Relaxed surfaces of Ta12WO33 (C2)

Miller indices refer to the conventional cell with roughly a = 22.3 Å, b = 3.8 Å, c = 17.8 Å, beta = 123.4°. A slab's termination, or an adsorbate's site, needn't be the most stable one. Unless it was free, the lattice is the bulk crystal's, which may come from another functional.

A (10-1) slab (66 O, 24 Ta and 2 W atoms), relaxed in r2SCAN+rVV10:
92
Lattice="3.8151 0 0 0 19.4228 0 0 0 35.0673" pbc="T T F"
O 1.912 6.805 7.17
Ta 0.004 6.559 7.778
O 0.003 4.842 8.222
O 1.91 2.962 8.616
Ta 0.002 2.888 9.128
O 0.002 1.038 9.297
O 0.005 7.488 9.306
O 1.908 18.719 10.028
Ta 3.814 18.822 10.424
O 0.002 16.893 10.615
O 0.002 3.462 10.829
O 1.914 8.217 11.121
O 1.925 15.04 11.294
Ta 0.007 7.819 11.368
Ta 0.045 15.308 11.653
O 0.004 6.114 11.826
O 3.811 13.285 11.957
O 3.813 0.004 12.134
O 1.881 11.206 12.165
O 1.909 4.402 12.612
Ta 0.002 4.206 12.71
O 0.006 8.66 13.113
W 2.884 12.229 13.105
O 3.814 2.477 13.415
O 0.02 15.834 13.387
Ta 0 0.667 14.014
O 1.905 0.534 14.095
O 3.798 11.161 14.229
O 1.892 13.302 14.164
O 0.001 5.028 14.512
O 3.807 18.176 14.695
Ta 0.013 9.183 14.908
O 1.909 9.496 15.325
Ta 3.808 16.486 15.293
O 1.904 15.943 15.4
O 3.806 7.489 15.655
O 3.815 1.284 15.928
O 3.805 14.291 15.897
Ta 1.888 13.847 16.189
Ta 3.812 5.584 16.252
O 1.903 5.801 16.734
O 1.903 12.088 16.664
O 0.001 10.098 16.916
O 3.812 3.814 17.032
O 0 17.01 17.156
Ta 1.909 10.21 17.473
Ta 0.001 1.996 17.594
O 1.908 14.619 17.911
O 1.904 8.392 18.035
O 1.908 2.108 18.151
O 3.811 6.405 18.334
O 3.81 0.118 18.403
Ta 1.904 6.622 18.815
Ta 3.795 17.782 18.878
O 1.907 10.922 19.139
O 1.897 17.338 19.17
O 1.899 4.716 19.413
O 0.001 2.71 19.743
O 3.811 15.686 19.668
Ta 1.901 15.143 19.774
Ta 1.921 3.023 20.16
O 1.899 13.453 20.372
O 1.908 7.178 20.556
O 1.891 1.045 20.838
O 3.8 18.326 20.903
O 3.813 11.672 20.972
Ta 1.908 11.538 21.053
O 1.907 9.729 21.652
O 1.928 15.795 21.681
O 1.913 3.546 21.955
W 0.976 19.4 21.963
Ta 1.909 7.999 22.357
O 0.002 7.804 22.455
O 3.788 1 22.902
O 1.905 12.202 22.933
O 1.903 18.343 23.11
O 1.912 6.092 23.241
Ta 1.952 16.32 23.414
Ta 1.914 4.387 23.699
O 0.017 16.589 23.773
O 0.007 3.989 23.946
O 1.909 8.744 24.239
O 1.91 14.736 24.452
Ta 1.906 12.806 24.643
O 0 12.91 25.039
O 1.913 4.718 25.761
O 1.909 11.168 25.77
Ta 1.91 9.318 25.94
O 0.002 9.243 26.451
O 1.911 7.364 26.846
Ta 1.912 5.647 27.289
O 0.004 5.401 27.897

A (110) slab (99 O, 36 Ta and 3 W atoms), relaxed in r2SCAN+rVV10 with the first 49 atoms held:
138
Lattice="11.3292 0 0 -1.6856 14.9135 0 0 0 26.0529" pbc="T T F"
O 8.454 14.084 11.128
O 7.189 11.54 11.188
O 4.571 6.154 11.325
O 2.412 0.822 11.528
Ta 9.305 12.134 11.497
O -0.407 13.016 11.648
O 8.56 7.89 11.826
O 9.876 10.419 11.774
Ta 1.474 13.593 11.9
O 6.107 2.246 12.009
Ta -0.652 8.597 12.11
O 3.238 14.447 12.107
O 2.086 11.937 12.197
Ta 6.673 0.106 12.332
O 1.008 9.329 12.311
O -0.106 6.785 12.408
O 9.939 4.221 12.478
Ta 2.857 10.033 12.546
O 8.59 1.021 12.568
Ta 0.702 5.082 12.738
O 5.789 13.407 12.675
O 4.678 10.876 12.772
O 3.537 8.287 12.856
O 1.285 3.168 13.039
O 2.393 5.701 12.955
Ta 6.368 11.496 12.999
O 0.176 0.637 13.111
Ta 4.217 6.542 13.168
Ta 2.095 1.55 13.332
O 7.177 9.792 13.325
O 8.459 12.357 13.266
O 6.065 7.247 13.411
O 4.99 4.637 13.507
O 3.84 2.126 13.58
Ta 7.723 7.98 13.618
O 0.972 14.326 13.678
W 9.885 0.934 13.782
Ta 5.604 2.98 13.789
O 9.84 8.687 13.904
O 8.524 6.159 13.962
O 7.482 3.558 14.055
O 6.354 0.836 14.151
Ta 9.091 4.446 14.262
O 2.503 10.421 14.39
O -0.119 5.037 14.549
O 9.944 2.495 14.619
O 6.546 11.956 14.925
O 7.811 14.5 14.865
O 3.928 6.57 15.063
O 8.094 11.449 7.463
O 0.142 12.64 7.479
O 4.976 5.704 7.551
O -0.75 9.808 7.575
Ta 9.96 11.5 7.82
O 3.048 0.253 7.873
O 3.828 13.989 7.983
O 2.665 11.521 8.073
Ta 1.971 13.274 8.143
O 0.533 6.285 8.165
O 9.314 7.553 8.175
O 6.73 1.669 8.339
Ta -0.143 8.036 8.402
O 1.6 8.931 8.368
Ta 5.464 14.722 8.639
O 9.178 0.451 8.662
O 5.289 10.494 8.721
O 10.627 3.908 8.825
Ta 3.325 9.699 8.823
O 4.111 8.019 8.902
O 6.366 13.029 8.906
O 1.903 2.796 8.972
Ta 1.18 4.638 9.055
Ta 6.938 11.15 9.135
Ta 4.744 6.15 9.217
O 0.735 0.233 9.3
O 2.843 5.386 9.274
Ta 2.678 1.17 9.485
O 6.636 6.935 9.539
O 7.848 9.493 9.51
O 9.508 11.895 9.542
O 5.557 4.23 9.697
O 4.404 1.701 9.845
Ta 8.282 7.585 9.815
O 1.641 13.662 9.906
W 10.436 0.484 9.959
Ta 6.197 2.605 9.994
O 9.098 5.798 10.246
O -0.597 8.281 10.158
O 8.063 3.154 10.271
O 6.904 0.238 10.4
Ta 9.674 4.063 10.459
O 3.087 10.089 10.541
O 10.484 2.039 10.784
O 0.55 4.705 10.807
O 1.781 1.401 15.261
Ta 8.728 12.549 15.317
O -0.99 13.459 15.436
O 9.29 10.799 15.461
O 7.674 8.232 15.566
O 5.398 2.86 15.738
Ta 0.901 14.01 15.735
O 2.727 14.847 15.821
Ta 10.148 9.028 15.924
O -0.683 7.163 16.055
O 1.515 12.368 16.074
Ta 6.129 0.485 16.241
O 8.899 4.626 16.206
O 0.444 9.728 16.237
O 4.242 11.219 16.438
O 8.124 1.356 16.643
Ta 0.184 5.516 16.586
Ta 2.329 10.493 16.555
O 0.775 3.618 16.687
Ta 5.917 11.92 16.696
Ta 3.731 6.919 16.824
O 3.001 8.623 16.77
O 5.184 13.762 16.782
O 7.795 12.671 16.948
O 1.819 6.201 17.036
Ta 1.563 1.907 17.061
O 2.091 0.015 17.328
O 5.482 7.587 17.333
Ta 7.247 8.435 17.345
Ta 5.022 3.335 17.49
O 4.255 5.052 17.453
O 9.114 8.986 17.54
O 6.564 10.218 17.501
O 11.062 1.363 17.679
O 5.675 1.425 17.796
O 3.173 2.585 17.777
W 9.259 1.541 18.028
Ta 8.493 4.943 17.964
O 6.705 4.081 18.057
O 10.415 5.376 18.14
O 7.859 6.688 18.203
O 2.172 10.854 18.242
O 9.033 3.175 18.803
O 8.841 0.386 19.195

A (20-1) slab (33 O, 12 Ta and 1 W atoms), relaxed in r2SCAN+rVV10 with the first 19 atoms held:
46
Lattice="3.8151 0 0 1.9076 14.8867 0 0 0 27.6844" pbc="T T F"
O 3.816 13.874 11.711
O 3.819 7.672 12.009
O 3.798 1.219 12.321
Ta 1.882 0.698 12.373
O 1.894 2.904 12.742
Ta 3.802 3.451 12.875
O 3.822 11.464 13.067
O 3.81 5.18 13.339
O 1.909 6.991 13.923
Ta 3.816 7.176 13.939
O 1.894 0.32 14.188
O 3.814 9.001 14.461
O 3.802 2.795 14.734
Ta 3.816 10.826 14.983
O 1.909 11.011 14.999
O 3.81 12.822 15.583
O 3.822 6.538 15.855
Ta 3.802 14.551 16.047
O 3.802 0.211 16.18
O 1.805 0.838 7.551
O 3.786 2.723 8.538
W 2.827 1.138 8.893
O 1.912 4.605 8.855
O 5.635 14.586 9.18
Ta 3.864 4.523 9.266
O 3.799 6.454 9.391
O 1.9 8.338 9.842
Ta 3.812 8.192 10.249
O 1.888 1.423 10.467
O 3.81 10.157 10.466
O 1.909 12.091 10.917
O 3.83 3.957 11.038
Ta 3.82 11.868 11.275
Ta 3.803 2.373 16.456
O 1.895 1.844 16.786
O 3.815 10.231 16.957
O 3.808 3.952 17.378
Ta 3.817 6.023 17.558
O 1.906 5.789 17.973
O 3.805 14.113 18.077
O 3.811 7.728 18.476
Ta 3.813 9.621 18.63
O 1.904 9.65 19.138
O 3.809 11.55 19.507
Ta 3.807 13.324 19.703
O 1.899 13.646 20.252

A (40-3) slab (99 O, 36 Ta and 3 W atoms), relaxed in r2SCAN+rVV10 with the first 99 atoms held:
138
Lattice="3.8151 0 0 1.9076 32.7568 0 0 0 34.0331" pbc="T T F"
O 3.81 18.103 11.722
Ta 3.816 16.022 11.835
O 1.909 16.201 11.787
O 3.814 14.128 11.963
O 1.909 12.055 12.139
Ta 3.816 12.234 12.092
O 3.81 10.153 12.205
O 1.894 7.809 12.416
Ta 3.802 8.369 12.356
O 3.827 1.78 12.503
O 3.798 6.082 12.591
O 1.908 3.776 12.776
Ta 1.882 5.609 12.818
O 1.916 30.598 12.818
Ta 1.92 1.774 13.065
O 1.923 26.637 13.133
O 3.825 32.617 13.059
O 1.89 22.676 13.246
Ta 3.823 30.722 13.338
O 3.827 28.704 13.389
O 3.81 20.204 13.529
Ta 3.838 26.888 13.604
O 3.832 24.729 13.664
O 3.819 16.21 13.819
O 3.822 12.284 14.111
O 3.802 8.383 14.327
W 2.852 23.505 14.49
O 1.894 5.87 14.653
O 1.915 1.969 14.869
O 3.819 30.799 15.161
O 3.832 22.281 15.316
Ta 3.838 20.122 15.375
O 3.81 26.806 15.451
Ta 3.823 16.288 15.642
O 3.827 18.306 15.591
O 1.89 24.334 15.734
O 1.923 20.373 15.847
Ta 3.827 12.479 15.915
O 3.825 14.393 15.92
Ta 3.789 8.644 16.162
O 3.816 10.477 16.204
O 1.916 16.412 16.162
O 1.89 8.171 16.388
O 1.919 12.474 16.477
Ta 1.895 5.884 16.624
O 3.802 6.444 16.564
O 3.816 2.198 16.841
O 1.902 4.1 16.775
Ta 1.908 2.019 16.888
O 1.907 0.125 17.017
Ta 3.816 30.988 17.145
O 1.909 30.809 17.193
O 3.81 28.907 17.258
Ta 3.802 27.123 17.409
O 1.894 26.563 17.469
O 3.827 20.533 17.556
O 3.798 24.836 17.645
O 1.908 22.53 17.829
O 3.824 16.595 17.871
Ta 1.882 24.363 17.871
O 1.918 18.614 18.113
Ta 1.92 20.528 18.118
O 3.831 12.634 18.186
O 3.797 8.673 18.299
O 1.919 14.701 18.442
Ta 1.915 16.719 18.391
O 1.903 6.201 18.582
O 1.924 10.726 18.717
Ta 1.931 12.885 18.658
O 1.912 2.208 18.872
O 3.822 31.038 19.164
O 3.802 27.137 19.38
W 0.945 9.502 19.543
O 1.894 24.624 19.707
O 1.915 20.723 19.922
O 1.912 16.797 20.214
Ta 1.931 6.119 20.429
O 1.924 8.278 20.369
O 1.903 12.803 20.504
O 1.919 4.303 20.644
Ta 1.915 2.285 20.695
O 3.797 10.331 20.787
O 3.831 6.37 20.901
O 1.918 0.39 20.974
Ta 3.827 31.233 20.968
O 3.824 2.409 21.215
Ta 3.789 27.398 21.216
O 3.816 29.231 21.257
O 1.89 26.925 21.442
O 1.919 31.228 21.53
O 3.802 25.198 21.617
Ta 1.895 24.638 21.677
O 1.902 22.854 21.828
Ta 1.908 20.773 21.941
O 3.816 20.952 21.894
O 1.907 18.879 22.07
O 3.816 16.806 22.246
Ta 1.908 16.985 22.198
O 1.902 14.904 22.311
O 1.902 20.014 7.299
O 1.902 15.889 7.564
O 3.809 17.821 7.651
O 3.807 13.859 7.787
Ta 3.81 19.585 7.787
O 1.898 11.962 7.869
O 3.802 10.017 8.015
Ta 3.811 15.684 8.041
O 1.915 8.094 8.127
O 1.789 4.111 8.174
Ta 3.807 11.897 8.311
O 3.782 6.194 8.446
Ta 3.858 8.134 8.575
W 2.834 4.831 9.344
O 3.81 19.972 9.541
O 3.814 15.902 9.836
O 3.724 3.541 10.071
O 3.812 12.037 10.121
O 3.831 8.216 10.389
O 1.885 5.6 10.697
O 1.903 20.295 11.469
Ta 3.811 19.864 11.61
Ta 1.902 13.127 22.363
O 3.81 12.732 22.618
O 1.897 25.004 23.688
O 1.908 20.926 23.966
O 1.908 17.103 24.241
O 1.903 13.094 24.535
Ta 1.9 24.791 25.499
Ta 1.907 20.977 25.757
O 1.902 23.046 25.934
O 3.807 25.27 25.88
Ta 1.907 17.241 26.015
O 3.813 21.147 26.211
Ta 1.904 13.428 26.266
O 1.905 19.145 26.285
O 1.904 15.219 26.455
O 3.813 17.152 26.497
O 3.811 13.001 26.76
